Relaxed structures: Im-3m Li(110) on I4/mmm La2BiO2(101)

17 cells of Li(110) on 5 of La2BiO2(101), with [5-51] along [1-5-1]; the film is strained by +2.6% and +0.2% in the plane and −1.0% along its normal. The learned potential PET-MAD placed the film on the substrate, for up to three pairs of terminations. DFT then relaxed up to 6 Å on each side of the interface, with the rest of the substrate held and the rest of the film rigid, and the same atoms of each slab alone.

The interface (Bi15La30Li85O30), relaxed in r2SCAN+rVV10:
160
Lattice="-10.1445 -7.3502 0 10.1445 -7.3502 0 0 0 35.84" pbc="T T F"
O -6.088 -7.838 7.112
O -2.03 -7.838 7.112
O 2.028 -7.838 7.112
O 6.086 -7.838 7.112
O -0.001 -0.488 7.112
La -8.117 -6.81 7.53
La -4.06 -6.81 7.53
La -0.002 -6.81 7.53
La 4.056 -6.81 7.53
La 8.114 -6.81 7.53
La -6.088 -9.57 8.793
La -2.03 -9.57 8.793
La 2.028 -9.57 8.793
La 6.085 -9.57 8.793
La -0.001 -2.219 8.793
O -8.118 -8.414 9.07
O -4.06 -8.414 9.07
O -0.002 -8.414 9.07
O 4.055 -8.414 9.07
O 8.113 -8.414 9.07
Bi -0.002 -12.284 9.639
Bi -6.089 -4.934 9.639
Bi -2.031 -4.934 9.639
Bi 2.027 -4.934 9.639
Bi 6.084 -4.934 9.639
O -6.087 -8.978 11.012
O -2.029 -8.978 11.012
O 2.029 -8.978 11.012
O 6.086 -8.978 11.012
O 0 -1.628 11.012
La -8.117 -7.819 11.442
La -4.059 -7.819 11.442
La -0.001 -7.819 11.442
La 4.057 -7.819 11.442
La 8.114 -7.819 11.442
La -2.032 -10.894 12.52
La 2.044 -10.891 12.499
La -4.062 -3.515 12.547
La 0.001 -3.509 12.542
La 4.048 -3.53 12.531
O -4.047 -9.698 12.916
O -0.011 -9.704 12.907
O 4.066 -9.688 12.937
O -2.04 -2.323 12.95
O 2.031 -2.332 12.932
Bi 2.115 -6.257 13.832
Bi -6.064 -6.242 13.8
Bi -0.094 -13.635 13.853
Bi -1.992 -6.354 14.011
Bi 6.022 -6.307 13.964
O 2.023 -10.369 14.847
O -2.038 -10.342 14.939
O 4.101 -2.981 14.89
O -4.046 -2.939 14.942
O -0.035 -2.943 14.873
La -4.06 -9.153 15.181
La 0.013 -9.208 15.186
La 4.028 -9.154 15.248
La -2.015 -1.752 15.234
La 2.046 -1.763 15.24
La 2.037 -12.267 16.229
La 0.032 -4.795 16.294
La -2.026 -12.206 16.364
La -4.045 -4.755 16.351
La 4.019 -4.748 16.413
O 2.025 -3.608 16.778
O 0.013 -11.164 17.012
O 3.957 -11.045 17.024
O -1.982 -3.764 17.11
O -3.983 -11.088 17.164
Bi 1.814 -7.502 17.514
Bi -5.818 -7.526 17.592
Bi 0.097 -0.241 17.863
Li 0.12 -9.806 18.253
Li -3.554 -9.586 18.322
Li 3.498 -9.634 18.315
Bi 5.905 -7.707 18.3
Li -1.787 -2.293 18.34
Li 1.812 -2.705 18.362
Li -6.137 -4.734 18.682
Li 0.092 -12.242 18.816
Li 6.113 -4.751 18.902
Li -1.982 -4.711 18.894
Bi -1.528 -7.548 19.093
Li -7.807 -7.072 19.35
Li 3.571 -6.769 19.424
Li -4.188 -6.628 19.541
Li 8.22 -6.98 19.557
Li 0.849 -5.781 19.571
Li -5.887 -9.336 19.715
Li 5.974 -10.076 19.803
Li 1.16 -8.436 20.238
Li 0.339 -1.713 20.523
Li -1.676 -9.845 20.824
Li 5.611 -6.764 21.274
Li 2.636 -3.902 21.379
Li 1.264 -11.009 21.478
Li 0.579 -13.79 21.563
Li 3.97 -9.447 21.621
Li -6.306 -5.265 21.566
Li -1.954 -12.463 21.686
Li -3.3 -4.723 21.678
Li -0.33 -4.174 21.717
Li -4.615 -10.997 21.756
Li 7.706 -8.938 21.755
Li -3.794 -8.015 21.78
Li -0.895 -7.056 21.772
Li -6.994 -8.255 21.971
Li 2.365 -6.664 22.075
Li -3.317 -12.116 24.107
Li -0.333 -11.684 24.107
Li 2.65 -11.252 24.107
Li -5.704 -9.522 24.107
Li -2.72 -9.09 24.107
Li 0.263 -8.657 24.107
Li 3.247 -8.225 24.107
Li 6.231 -7.793 24.107
Li 9.214 -7.36 24.107
Li -8.091 -6.928 24.107
Li -5.107 -6.495 24.107
Li -2.123 -6.063 24.107
Li 0.86 -5.631 24.107
Li 3.844 -5.199 24.107
Li -4.51 -3.469 24.107
Li -1.527 -3.037 24.107
Li 1.457 -2.604 24.107
Li 0.859 -12.98 26.506
Li -4.512 -10.819 26.506
Li -1.528 -10.386 26.506
Li 1.455 -9.954 26.506
Li 4.439 -9.522 26.506
Li 7.423 -9.089 26.506
Li -6.899 -8.225 26.506
Li -3.915 -7.792 26.506
Li -0.932 -7.36 26.506
Li 2.052 -6.927 26.506
Li 5.036 -6.495 26.506
Li 8.019 -6.063 26.506
Li -6.302 -5.198 26.506
Li -3.319 -4.766 26.506
Li -0.335 -4.333 26.506
Li 2.649 -3.901 26.506
Li 0.262 -1.307 26.506
Li -3.316 -12.109 28.854
Li -0.332 -11.676 28.854
Li 2.651 -11.244 28.854
Li -5.703 -9.514 28.854
Li -2.719 -9.082 28.854
Li 0.264 -8.65 28.854
Li 3.248 -8.217 28.854
Li 6.232 -7.785 28.854
Li 9.216 -7.353 28.854
Li -8.09 -6.92 28.854
Li -5.106 -6.488 28.854
Li -2.122 -6.056 28.854
Li 0.861 -5.623 28.854
Li 3.845 -5.191 28.854
Li -4.509 -3.461 28.854
Li -1.526 -3.029 28.854
Li 1.458 -2.597 28.854

The strained slab of Im-3m Li(110) alone (Li85), relaxed in r2SCAN+rVV10:
85
Lattice="-10.1445 -7.3502 0 10.1445 -7.3502 0 0 0 23.04" pbc="T T F"
Li -3.279 -12.112 6.777
Li -0.295 -11.68 6.777
Li 2.688 -11.248 6.777
Li -5.666 -9.518 6.777
Li -2.682 -9.086 6.777
Li 0.302 -8.653 6.777
Li 3.285 -8.221 6.777
Li 6.269 -7.789 6.777
Li 9.252 -7.356 6.777
Li -8.053 -6.924 6.777
Li -5.069 -6.492 6.777
Li -2.086 -6.059 6.777
Li 0.898 -5.627 6.777
Li 3.882 -5.194 6.777
Li -4.472 -3.465 6.777
Li -1.489 -3.033 6.777
Li 1.495 -2.6 6.777
Li 0.897 -12.983 9.123
Li -4.473 -10.821 9.123
Li -1.49 -10.389 9.123
Li 1.494 -9.957 9.123
Li 4.478 -9.524 9.123
Li 7.461 -9.092 9.123
Li -6.86 -8.227 9.123
Li -3.877 -7.795 9.123
Li -0.893 -7.362 9.123
Li 2.091 -6.93 9.123
Li 5.074 -6.498 9.123
Li 8.058 -6.065 9.123
Li -6.263 -5.201 9.123
Li -3.28 -4.768 9.123
Li -0.296 -4.336 9.123
Li 2.688 -3.904 9.123
Li 0.301 -1.309 9.123
Li -3.279 -12.12 11.517
Li -0.296 -11.688 11.517
Li 2.688 -11.256 11.517
Li -5.666 -9.526 11.517
Li -2.683 -9.094 11.517
Li 0.301 -8.661 11.517
Li 3.285 -8.229 11.517
Li 6.268 -7.797 11.517
Li 9.252 -7.364 11.517
Li -8.053 -6.932 11.517
Li -5.07 -6.5 11.517
Li -2.086 -6.067 11.517
Li 0.898 -5.635 11.517
Li 3.881 -5.203 11.517
Li -4.473 -3.473 11.517
Li -1.489 -3.041 11.517
Li 1.494 -2.608 11.517
Li 0.896 -12.985 13.916
Li -4.474 -10.823 13.916
Li -1.491 -10.39 13.916
Li 1.493 -9.958 13.916
Li 4.477 -9.526 13.916
Li 7.46 -9.093 13.916
Li -6.861 -8.229 13.916
Li -3.878 -7.796 13.916
Li -0.894 -7.364 13.916
Li 2.09 -6.931 13.916
Li 5.073 -6.499 13.916
Li 8.057 -6.067 13.916
Li -6.265 -5.202 13.916
Li -3.281 -4.77 13.916
Li -0.297 -4.337 13.916
Li 2.686 -3.905 13.916
Li 0.299 -1.311 13.916
Li -3.278 -12.113 16.263
Li -0.295 -11.68 16.263
Li 2.689 -11.248 16.263
Li -5.665 -9.519 16.263
Li -2.682 -9.086 16.263
Li 0.302 -8.654 16.263
Li 3.286 -8.222 16.263
Li 6.269 -7.789 16.263
Li 9.253 -7.357 16.263
Li -8.052 -6.924 16.263
Li -5.069 -6.492 16.263
Li -2.085 -6.06 16.263
Li 0.899 -5.627 16.263
Li 3.882 -5.195 16.263
Li -4.472 -3.466 16.263
Li -1.488 -3.033 16.263
Li 1.495 -2.601 16.263

The interface (Bi15La30Li85O30), relaxed in r2SCAN+rVV10:
160
Lattice="-10.1445 -7.3502 0 10.1445 -7.3502 0 0 0 34.56" pbc="T T F"
Bi -4.062 -11.684 6.623
Bi -0.004 -11.684 6.623
Bi 4.054 -11.684 6.623
Bi -2.033 -4.334 6.623
Bi 2.025 -4.334 6.623
O -6.085 -8.105 6.742
O -2.028 -8.105 6.742
O 2.03 -8.105 6.742
O 6.088 -8.105 6.742
O 0.001 -0.755 6.742
La -8.114 -7.08 6.924
La -4.057 -7.08 6.924
La 0.001 -7.08 6.924
La 4.059 -7.08 6.924
La 8.117 -7.08 6.924
La -6.087 -9.683 8.421
La -2.029 -9.683 8.421
La 2.029 -9.683 8.421
La 6.087 -9.683 8.421
La 0 -2.332 8.421
O -8.115 -8.489 8.778
O -4.057 -8.489 8.778
O 0.001 -8.489 8.778
O 4.059 -8.489 8.778
O 8.116 -8.489 8.778
Bi 0.001 -12.476 9.532
Bi -6.086 -5.125 9.532
Bi -2.028 -5.125 9.532
Bi 2.03 -5.125 9.532
Bi 6.088 -5.125 9.532
O -6.085 -9.055 10.761
O -2.027 -9.055 10.761
O 2.03 -9.055 10.761
O 6.088 -9.055 10.761
O 0.001 -1.705 10.761
La -8.116 -7.897 11.034
La -4.058 -7.897 11.034
La 0 -7.897 11.034
La 4.058 -7.897 11.034
La 8.116 -7.897 11.034
La 2.034 -10.868 12.187
La -2.028 -10.836 12.248
La -4.049 -3.535 12.182
La 0.006 -3.518 12.205
La 4.052 -3.492 12.225
O 4.07 -9.73 12.646
O -4.068 -9.7 12.693
O -0.003 -9.712 12.676
O -2.012 -2.389 12.669
O 2.026 -2.353 12.682
Bi -6.201 -6.374 13.603
Bi -1.961 -6.357 13.63
Bi -0.269 -13.692 13.709
Bi 2.265 -6.33 13.694
Bi 6.185 -6.323 13.743
O 2.043 -10.289 14.556
O -4.048 -2.974 14.574
O -6.103 -10.233 14.679
O -2.054 -10.198 14.692
O 0.045 -2.957 14.653
La 4.074 -9.199 14.897
La -4.071 -9.052 14.885
La 0.036 -9.117 14.907
La -2.033 -1.855 14.922
La 2.013 -1.739 14.902
La 2.051 -12.151 15.895
La -4.067 -4.845 15.9
La -0.055 -4.835 15.947
La 4.07 -4.712 16.035
La -1.987 -11.966 16.157
O 4.065 -11.116 16.43
O 0.096 -10.975 16.498
O -2.032 -3.764 16.469
O -4.116 -11.025 16.787
O 2.042 -3.545 16.937
Li -4.008 -9.658 18.124
Li 0.683 -2.595 18.14
Li 3.131 -2.365 18.091
Li 0.594 -10.679 18.24
Li 4.094 -10.734 18.223
Li -2.256 -3.311 18.249
Li 1.926 -7.755 18.371
Li 5.038 -7.665 18.445
Li -6.363 -6.949 18.395
Li 2.158 -4.759 18.495
Li 5.902 -4.713 18.538
Li -9.459 -6.972 18.575
Li -1.239 -8.632 18.694
Li 7.96 -7.497 18.672
Li -3.43 -6.762 18.779
Li -0.552 -5.892 19.131
Li -1.492 -11.981 19.564
Li 2.284 -12.498 20.558
Li 3.678 -6.397 20.688
Li -4.836 -4.952 20.741
Li 3.091 -9.491 20.796
Li 6.14 -9.314 20.779
Li -8.124 -8.396 20.844
Li 4.157 -3.559 20.801
Li -0.937 -1.7 20.799
Li -5.164 -8.048 20.868
Li -3.005 -10.318 21.004
Li 6.649 -6.227 21.018
Li -1.949 -4.514 21.028
Li 1.072 -4.071 20.997
Li 0.114 -10.078 21.073
Li 0.817 -7.165 21.098
Li -2.175 -7.507 21.229
Li -0.412 -13.521 21.264
Li -1.64 -11.819 23.41
Li 1.344 -11.387 23.41
Li 4.328 -10.954 23.41
Li -4.027 -9.225 23.41
Li -1.043 -8.793 23.41
Li 1.941 -8.36 23.41
Li 4.924 -7.928 23.41
Li 7.908 -7.496 23.41
Li -9.397 -7.063 23.41
Li -6.414 -6.631 23.41
Li -3.43 -6.199 23.41
Li -0.446 -5.766 23.41
Li 2.537 -5.334 23.41
Li 5.521 -4.901 23.41
Li -2.833 -3.172 23.41
Li 0.15 -2.74 23.41
Li 3.134 -2.307 23.41
Li -0.448 -13.116 25.809
Li 2.536 -12.683 25.809
Li -2.835 -10.522 25.809
Li 0.149 -10.089 25.809
Li 3.133 -9.657 25.809
Li 6.116 -9.225 25.809
Li -8.205 -8.36 25.809
Li -5.222 -7.927 25.809
Li -2.238 -7.495 25.809
Li 0.746 -7.063 25.809
Li 3.729 -6.63 25.809
Li 6.713 -6.198 25.809
Li -4.625 -4.901 25.809
Li -1.641 -4.468 25.809
Li 1.342 -4.036 25.809
Li 4.326 -3.604 25.809
Li -1.045 -1.442 25.809
Li -1.639 -11.812 28.157
Li 1.345 -11.379 28.157
Li 4.329 -10.947 28.157
Li -4.026 -9.217 28.157
Li -1.042 -8.785 28.157
Li 1.942 -8.353 28.157
Li 4.925 -7.92 28.157
Li 7.909 -7.488 28.157
Li -9.396 -7.056 28.157
Li -6.413 -6.623 28.157
Li -3.429 -6.191 28.157
Li -0.445 -5.758 28.157
Li 2.538 -5.326 28.157
Li 5.522 -4.894 28.157
Li -2.832 -3.164 28.157
Li 0.152 -2.732 28.157
Li 3.135 -2.3 28.157
